Relaxed structures from a DFT study of randomly placed Rh vacancies in RhSi (Pnma); 12.0 per 100 lattice sites, or 24% of the Rh sites

They can include metastable forms, forms that only their symmetry keeps from distorting, and reference structures, such as a clean host or a free molecule. Many lattices were held, and may come from another functional. Learned potentials proposed many of the starting structures, and made any amorphous part.

A periodic cell (76 Rh and 100 Si atoms), relaxed in PBEsol with the lattice free:
176
Lattice="-5.5146 11.8577 0.0579 -11.0486 -5.9677 -6.2556 -5.581 -2.934 12.5603" pbc="T T T"
Si -14.827 2.184 -5.922
Rh -11.041 -5.19 -4.994
Rh -10.987 -2.211 -4.969
Rh -13.843 0.718 -4.274
Rh -13.799 3.64 -4.303
Rh -13.77 6.616 -4.342
Si -6.775 -3.482 -3.642
Si -12.131 -3.746 -3.471
Si -12.119 -0.763 -3.401
Si -12.14 2.147 -3.351
Si -12.056 5.141 -3.411
Si -17.656 5.21 -3.432
Si -10.041 -5.191 -2.786
Si -9.984 -2.224 -2.758
Si -9.925 0.674 -2.761
Si -10.058 3.622 -2.726
Si -15.519 3.67 -2.709
Si -15.522 0.783 -2.597
Si -10.061 6.675 -2.64
Rh -13.931 -3.775 -1.875
Rh -8.307 -3.676 -1.906
Rh -8.262 2.175 -1.894
Rh -13.979 -0.838 -1.831
Rh -8.324 5.144 -1.765
Rh -13.84 5.182 -1.804
Rh -8.373 8.152 -1.797
Rh -11.111 -3.707 -1.213
Rh -11.093 -0.77 -1.209
Rh -11.095 2.11 -1.154
Rh -16.619 2.307 -1.155
Rh -16.632 5.191 -1.182
Rh -5.585 5.257 -1.157
Rh -11.084 5.072 -1.131
Si -6.923 0.459 -0.856
Si -7.233 -2.039 -0.506
Si -12.908 0.814 -0.352
Si -12.863 -5.198 -0.277
Si -12.85 -2.258 -0.257
Si -1.778 0.731 -0.296
Si -12.808 3.548 -0.309
Si -7.233 3.571 -0.304
Si -12.691 6.712 -0.342
Si -7.314 9.68 -0.263
Si -18.41 3.711 -0.192
Si -7.338 6.643 -0.184
Si -15.097 -3.704 0.317
Si -9.286 -3.701 0.338
Si -15.003 -0.757 0.314
Si -9.256 -0.742 0.318
Si -3.871 -0.631 0.317
Si -3.843 2.066 0.346
Si -9.308 2.096 0.389
Si -14.846 2.207 0.373
Si -14.823 5.168 0.402
Si -3.819 5.163 0.399
Si -9.372 8.149 0.424
Si -9.372 5.12 0.563
Rh -5.547 -2.17 1.173
Rh -5.632 0.709 1.198
Rh -11.057 -5.196 1.265
Rh -11.064 -2.304 1.349
Rh -16.629 -2.185 1.282
Rh -11.086 0.639 1.312
Rh -16.649 0.757 1.322
Rh -5.536 3.583 1.268
Rh -10.987 6.695 1.275
Rh -5.532 9.649 1.314
Rh -16.613 3.748 1.39
Rh -5.584 6.671 1.373
Rh -13.941 -5.134 1.898
Rh -13.873 -2.252 1.924
Rh -8.291 -2.253 1.949
Rh -2.788 3.686 1.927
Rh -13.86 0.68 1.964
Rh -8.34 0.651 2.04
Rh -8.338 3.533 2.009
Rh -13.815 3.675 1.983
Rh -19.456 3.864 1.978
Rh -13.767 6.645 1.955
Rh -8.322 9.695 1.96
Si -6.73 5.168 2.703
Si -17.791 2.197 2.818
Si -12.067 2.23 2.818
Si -12.015 5.003 2.756
Si -12.03 8.125 2.826
Si -6.663 8.142 2.849
Si -12.098 -3.753 2.939
Si -12.137 -0.796 2.891
Si -6.64 -0.761 2.859
Si -17.823 -0.691 2.882
Si -17.634 5.258 2.946
Si -6.554 2.119 2.997
Si -4.243 0.765 3.136
Si -15.694 -5.186 3.47
Si -15.667 -2.233 3.527
Si -9.973 6.599 3.501
Si -10.036 -5.112 3.561
Si -4.591 -2.095 3.554
Si -10.02 0.643 3.604
Si -15.612 0.698 3.563
Si -4.603 3.646 3.564
Si -10.009 -2.274 3.668
Si -15.638 3.737 3.663
Si -10.086 3.773 3.66
Rh -13.875 -3.697 4.42
Rh -8.278 -3.679 4.415
Rh -2.868 -0.687 4.364
Rh -19.477 2.342 4.415
Rh -13.826 -6.572 4.474
Rh -13.891 -0.826 4.514
Rh -13.876 2.178 4.487
Rh -13.882 5.178 4.457
Rh -8.298 5.161 4.453
Rh -8.357 8.149 4.494
Rh -8.258 2.087 4.603
Rh -16.616 -6.685 5.067
Rh -16.707 -3.716 5.097
Si -6.873 -1.767 5.074
Rh -16.693 -0.779 5.103
Rh -11.148 -0.782 5.118
Rh -11.09 2.12 5.141
Rh -16.68 2.171 5.125
Rh -11.064 8.125 5.075
Si -7.071 6.582 5.801
Si -18.469 -2.15 5.877
Si -18.445 0.635 5.883
Si -12.693 -5.101 5.975
Si -7.257 3.635 5.996
Si -12.734 3.733 5.964
Si -18.274 3.78 5.986
Si -12.72 6.621 5.971
Si -12.732 -2.345 6.107
Si -12.785 0.695 6.11
Si -7.289 0.293 6.196
Si -9.306 -3.667 6.506
Si -4.056 -0.621 6.559
Si -9.389 5.141 6.637
Si -14.913 5.226 6.618
Si -14.824 -6.533 6.715
Si -14.861 -3.696 6.671
Si -20.416 2.229 6.653
Si -14.894 2.236 6.704
Si -14.825 -0.875 6.791
Si -9.607 -0.336 6.81
Si -9.4 2.075 6.834
Si -9.464 8.261 6.811
Rh -10.966 -5.097 7.515
Rh -16.584 -2.271 7.591
Rh -10.856 -2.205 7.62
Rh -16.612 0.666 7.602
Rh -11.049 3.704 7.605
Rh -16.594 3.824 7.642
Rh -10.969 6.627 7.555
Rh -13.834 3.727 8.242
Rh -13.775 6.71 8.211
Rh -13.816 0.756 8.251
Rh -8.309 3.666 8.264
Si -8.631 -2.176 8.642
Si -6.774 -0.389 8.772
Si -12.047 -0.65 9.024
Si -6.655 2.129 9.05
Si -12.066 8.266 8.982
Si -12.091 2.148 9.127
Si -12.088 5.205 9.151
Si -4.759 -2.105 9.578
Si -10.113 -5.333 9.749
Si -9.925 6.676 9.783
Si -10.83 -3.005 9.911
Si -9.984 3.774 9.891
Si -10.296 0.438 10.304
Rh -8.515 -3.648 10.606
Rh -8.359 -0.782 10.614
Rh -8.428 2.126 10.707
Rh -11.175 8.201 11.34
Rh -11.131 5.276 11.354
Si -7.344 0.699 12.256

A periodic cell (76 Rh and 100 Si atoms), relaxed in PBEsol with the lattice free:
176
Lattice="11.0763 -0.0055 6.2518 5.559 -0.0037 -12.5392 -0.0073 14.7356 0.001" pbc="T T T"
Rh 5.619 3.594 -11.288
Rh 5.581 9.58 -11.285
Rh 5.569 0.691 -11.215
Rh 8.333 9.551 -10.673
Rh 8.388 12.494 -10.674
Rh 8.376 0.706 -10.635
Rh 8.42 3.66 -10.643
Rh 8.294 6.624 -10.618
Si 4.674 5.41 -10.238
Si 10.177 2.069 -9.856
Si 10.167 14.107 -9.857
Si 4.4 8.164 -9.831
Si 4.548 13.793 -9.83
Si 10.096 5.199 -9.731
Si 10.057 8.082 -9.704
Si 10.106 11.01 -9.718
Si 4.583 2.233 -9.611
Si 6.558 12.507 -9.176
Si 6.524 9.582 -9.05
Si 6.68 0.87 -8.965
Si 6.778 3.417 -8.988
Si 6.487 6.427 -9.019
Rh 8.21 11.051 -8.175
Rh 8.21 14.012 -8.175
Rh 8.244 5.076 -8.145
Rh 8.256 8.059 -8.134
Rh 11.072 2.205 -7.565
Rh 5.476 8.047 -7.589
Rh 11.032 14.012 -7.555
Rh 11.059 5.157 -7.487
Rh 11.061 11.026 -7.502
Rh 11.064 8.105 -7.44
Si 14.843 0.593 -6.686
Si 3.906 0.758 -6.686
Si 9.224 0.939 -6.739
Si 3.812 3.904 -6.708
Si 3.744 6.385 -6.728
Si 14.948 9.319 -6.703
Si 3.846 9.658 -6.7
Si 3.9 12.532 -6.658
Si 14.866 12.579 -6.669
Si 9.303 3.557 -6.624
Si 14.891 3.72 -6.591
Si 14.948 6.834 -6.618
Si 9.28 9.565 -6.602
Si 9.278 12.55 -6.605
Si 9.376 6.586 -6.53
Si 7.149 13.972 -6.055
Si 7.158 5.122 -6.049
Si 7.225 8.049 -5.964
Si 7.133 11.022 -6.046
Si 12.792 14.013 -6.024
Si 12.833 2.214 -5.939
Si 12.789 5.245 -5.878
Si 12.925 10.841 -5.903
Si 12.82 8.235 -5.727
Si 7.454 1.98 -5.412
Rh 5.574 0.681 -5.065
Rh 5.561 3.666 -5.098
Rh 5.49 6.579 -5.1
Rh 5.489 9.542 -5.063
Rh 5.563 12.516 -5.069
Rh 10.998 0.747 -5.021
Rh 11.109 3.66 -5.03
Rh 11.064 9.589 -4.974
Rh 11.042 12.576 -5.025
Rh 13.796 12.524 -4.46
Rh 2.827 0.783 -4.423
Rh 13.876 0.76 -4.408
Rh 2.792 3.704 -4.405
Rh 13.918 3.689 -4.353
Rh 8.317 6.619 -4.391
Rh 8.286 9.541 -4.415
Rh 8.272 12.468 -4.37
Rh 2.821 12.628 -4.376
Rh 8.35 3.817 -4.291
Rh 2.751 6.57 -4.301
Rh 13.818 6.612 -4.3
Si 15.476 11.112 -3.695
Si 10.185 5.344 -3.599
Si 9.92 2.246 -3.46
Si 10.135 7.953 -3.493
Si 4.354 8.092 -3.471
Si 4.439 11.008 -3.51
Si 10.01 11.072 -3.452
Si 9.795 14.065 -3.484
Si 4.597 2.186 -3.448
Si 4.548 5.097 -3.396
Si 4.609 14.03 -3.368
Si 12.083 0.744 -2.851
Si 12.172 9.574 -2.856
Si 6.524 9.556 -2.834
Si 12.03 12.555 -2.843
Si 12.135 3.848 -2.705
Si 6.478 6.491 -2.736
Si 6.588 12.678 -2.656
Si 6.614 3.778 -2.613
Si 6.818 0.471 -2.494
Si 1.149 7.009 -2.47
Si 12.229 6.327 -2.442
Rh 13.834 11.108 -1.967
Rh 2.767 2.173 -1.883
Rh 13.853 2.24 -1.898
Rh 2.733 5.142 -1.86
Rh 8.367 5.271 -1.911
Rh 8.304 8.086 -1.895
Rh 13.817 8.128 -1.878
Rh 8.243 11.018 -1.874
Rh 2.706 11.073 -1.923
Rh 2.787 14.026 -1.856
Rh 13.889 13.982 -1.936
Rh 10.958 2.183 -1.288
Rh 5.478 8.094 -1.295
Rh 5.481 11.007 -1.274
Rh 11.015 14.008 -1.271
Rh 5.569 2.125 -1.207
Rh 11.128 8.115 -1.171
Rh 11.037 11.097 -1.211
Si 9.261 0.639 -0.47
Si 9.421 3.767 -0.481
Si 3.88 3.734 -0.407
Si 3.756 6.717 -0.428
Si 3.677 9.438 -0.437
Si 3.894 12.58 -0.386
Si 9.267 12.636 -0.409
Si 3.912 0.687 -0.302
Si 9.53 6.605 -0.31
Si 9.369 9.563 -0.343
Si 7.223 5.169 0.176
Si 7.13 14.049 0.236
Si 1.802 2.172 0.316
Si 12.865 2.261 0.261
Si 1.584 8.002 0.313
Si 7.325 8.06 0.301
Si 7.275 11.011 0.327
Si 1.695 11.091 0.341
Si 12.803 13.981 0.307
Si 1.691 5.201 0.391
Si 12.533 5.375 0.361
Si 12.817 11.112 0.417
Si 1.663 13.906 0.391
Si 12.918 8.201 0.5
Si 7.033 2.048 0.551
Rh 11.118 0.756 1.19
Rh 11.105 3.716 1.196
Rh 5.587 3.781 1.204
Rh 5.568 6.663 1.193
Rh 5.56 9.525 1.25
Rh 11.171 9.631 1.221
Rh 5.594 12.473 1.219
Rh 8.356 3.675 1.764
Rh 8.379 0.703 1.86
Rh 8.373 6.572 1.881
Rh 8.395 9.531 1.899
Rh 8.318 12.538 1.888
Si 10.23 7.891 2.45
Si 10.134 13.822 2.641
Si 10.112 11.162 2.715
Si 10.054 2.198 2.767
Si 10.116 5.264 2.788
Si 12.113 0.707 3.395
Si 6.611 3.721 3.439
Si 12.085 12.525 3.383
Si 6.671 0.677 3.466
Si 12.104 3.735 3.457
Si 6.645 6.709 3.543
Si 6.673 9.49 3.537
Si 12.158 9.462 3.52
Si 6.64 12.554 3.546
Rh 8.305 2.238 4.382
Rh 8.309 5.218 4.403
Rh 8.326 10.999 4.358
Rh 11.058 2.184 4.963
Rh 11.044 11.065 5.02
Rh 11.046 14.018 5.043
Rh 11.033 5.248 5.069

A periodic cell (76 Rh and 100 Si atoms), relaxed in PBEsol with the lattice free:
176
Lattice="5.5534 -8.7951 -6.2803 -11.0965 -8.7793 -0.0155 -5.5637 5.8494 -12.5495" pbc="T T T"
Rh -5.561 -5.186 -17.509
Rh -8.355 -8.081 -16.944
Rh -2.76 -5.158 -16.894
Rh -2.769 -2.216 -16.937
Si -6.403 -9.272 -16.544
Si -12.025 -9.696 -16.125
Si -0.928 -3.52 -16.148
Si -6.597 -3.687 -16.005
Si -6.686 -6.736 -15.886
Si -9.923 -10.966 -15.399
Si -10.008 -7.983 -15.299
Si -4.51 -5.183 -15.289
Si -4.479 -2.263 -15.312
Si -4.53 -8.395 -15.164
Si -10.104 -5.055 -15.158
Rh -13.879 -6.559 -14.462
Rh -2.778 -0.738 -14.469
Rh -2.83 -6.647 -14.4
Rh -8.383 -3.679 -14.411
Rh -8.4 -0.728 -14.402
Rh -5.568 2.278 -13.899
Rh -11.069 -9.546 -13.823
Rh -0.033 -6.585 -13.805
Rh -5.58 -3.69 -13.807
Rh 0.043 -3.644 -13.838
Rh -5.592 -0.723 -13.817
Rh -5.648 -6.734 -13.713
Rh -11.173 -6.611 -13.705
Si -7.283 -11.007 -13.154
Si -12.791 -2.446 -13.142
Si -1.801 -5.021 -12.974
Si -12.744 -4.909 -12.961
Si -1.78 -2.319 -12.982
Si -1.835 -8.222 -12.943
Si -7.344 -5.28 -12.943
Si -7.318 0.735 -12.851
Si -7.347 3.672 -12.877
Si -12.785 -8.077 -12.85
Si -7.361 -2.214 -12.84
Si -6.736 -8.638 -12.679
Si -9.317 -9.417 -12.353
Si -9.29 -12.35 -12.313
Si -3.881 -9.429 -12.292
Si -9.511 -3.887 -12.271
Si -3.775 -3.643 -12.275
Si -3.788 -0.731 -12.259
Si -3.77 2.241 -12.267
Si 1.789 -6.69 -12.175
Si -3.842 -6.646 -12.157
Si -9.47 -0.724 -12.173
Si -15.128 -3.507 -12.1
Si -9.482 2.077 -12.123
Si -10.135 -6.536 -11.525
Rh -5.588 -10.784 -11.45
Rh -11.078 -2.326 -11.422
Rh 0.009 -8.029 -11.315
Rh -5.514 -5.071 -11.337
Rh 0.018 -5.114 -11.327
Rh -5.539 -2.175 -11.269
Rh 0.022 -2.183 -11.317
Rh -5.522 0.707 -11.276
Rh -5.548 3.606 -11.311
Rh -8.252 -13.868 -10.762
Rh -8.289 -10.887 -10.715
Rh -2.795 -10.943 -10.692
Rh -8.37 -8.035 -10.742
Rh -8.268 -5.211 -10.677
Rh -13.833 -5.071 -10.684
Rh -13.766 -2.208 -10.691
Rh -2.75 -2.159 -10.656
Rh -2.714 0.769 -10.682
Rh -2.789 -8.068 -10.594
Rh -2.79 -5.141 -10.596
Rh -8.334 -2.265 -10.633
Rh -8.332 0.674 -10.583
Si -6.412 -6.846 -10.222
Si -6.533 -12.486 -9.92
Si -12.05 -6.535 -9.903
Si -1.009 -9.635 -9.84
Si -6.54 -9.341 -9.796
Si -12.117 -3.688 -9.776
Si -1.045 -3.64 -9.755
Si -0.958 -0.58 -9.803
Si -1.113 -6.59 -9.716
Si -6.55 -3.719 -9.704
Si -6.591 2.188 -9.696
Si -6.685 -0.783 -9.624
Si -4.57 -13.937 -9.207
Si 1.056 -8.075 -9.185
Si -10.044 -10.924 -9.108
Si -4.581 -10.936 -9.14
Si 1.039 -5.142 -9.138
Si -4.509 0.713 -9.058
Si -9.942 -7.954 -8.981
Si -4.514 -2.191 -9.041
Si -10.061 -2.074 -9.007
Si -4.439 3.685 -9.04
Si -4.479 -5.318 -8.895
Si -4.445 -7.763 -8.848
Si -9.729 -5.398 -8.8
Rh 2.776 -6.619 -8.292
Rh -8.344 -12.45 -8.221
Rh -2.83 -12.462 -8.199
Rh -2.829 -9.52 -8.154
Rh -8.331 -3.653 -8.165
Rh -2.764 2.143 -8.187
Rh -8.302 -9.459 -8.139
Rh -2.821 -3.621 -8.123
Rh -2.733 -0.729 -8.124
Rh -5.556 -15.399 -7.569
Rh -5.602 -12.447 -7.564
Rh -0.056 -9.535 -7.56
Rh -0.057 -6.604 -7.572
Rh -11.129 -3.748 -7.61
Rh -5.589 -9.486 -7.548
Rh -0.037 -3.642 -7.526
Rh -5.563 -0.738 -7.451
Rh -11.044 -9.468 -7.429
Rh -11.125 -6.652 -7.359
Rh -5.615 -3.699 -7.438
Si -7.294 -13.918 -6.663
Si -1.866 -7.922 -6.689
Si -7.256 -7.756 -6.725
Si -1.851 -5.248 -6.695
Si -12.817 -5.114 -6.666
Si -1.72 -13.932 -6.609
Si -7.254 -10.952 -6.594
Si -1.769 -11.006 -6.593
Si 3.833 -8.035 -6.592
Si -7.29 -5.293 -6.635
Si -7.3 -2.148 -6.595
Si -1.644 -2.189 -6.508
Si -1.706 0.702 -6.439
Si -3.805 -15.47 -6.002
Si 1.738 -6.625 -5.999
Si -3.9 -6.527 -5.955
Si -9.411 -3.662 -5.98
Si -3.893 -12.406 -5.936
Si -3.88 -9.574 -5.916
Si 1.71 -9.558 -5.945
Si -3.918 -3.648 -5.857
Si 1.664 -3.598 -5.924
Si -9.269 -9.253 -5.812
Si -3.755 -0.605 -5.772
Si -9.782 -6.818 -5.344
Rh -5.538 -13.939 -5.055
Rh -5.545 -8.008 -5.12
Rh 0.009 -5.164 -5.068
Rh -0.019 -8.081 -5.049
Rh 2.815 -5.149 -4.456
Rh -8.271 -11.005 -4.415
Rh -2.799 -8.07 -4.374
Rh -8.352 -5.062 -4.441
Rh -2.786 -5.126 -4.372
Rh -2.679 -2.21 -4.384
Rh -2.786 -11.017 -4.345
Si -6.333 -9.829 -3.948
Si -12.111 -6.633 -3.767
Si -6.597 -6.493 -3.683
Si -1.289 -0.362 -3.699
Si -6.591 -3.609 -3.586
Si -0.976 -3.598 -3.555
Si -6.524 -12.433 -3.497
Si -1.04 -6.614 -3.467
Si -9.977 -8.063 -2.949
Si -4.597 -5.084 -2.902
Si 1.046 -5.101 -2.854
Si -4.566 -2.231 -2.912
Si -4.625 -8.199 -2.778
Si -9.781 -10.745 -2.665
Rh -8.338 -6.576 -2.021
Rh -2.795 -3.663 -1.874
Rh -2.835 -0.707 -1.942
Rh -5.6 -6.58 -1.32
Rh -0.06 -0.689 -1.294
Rh -5.592 -3.661 -1.183
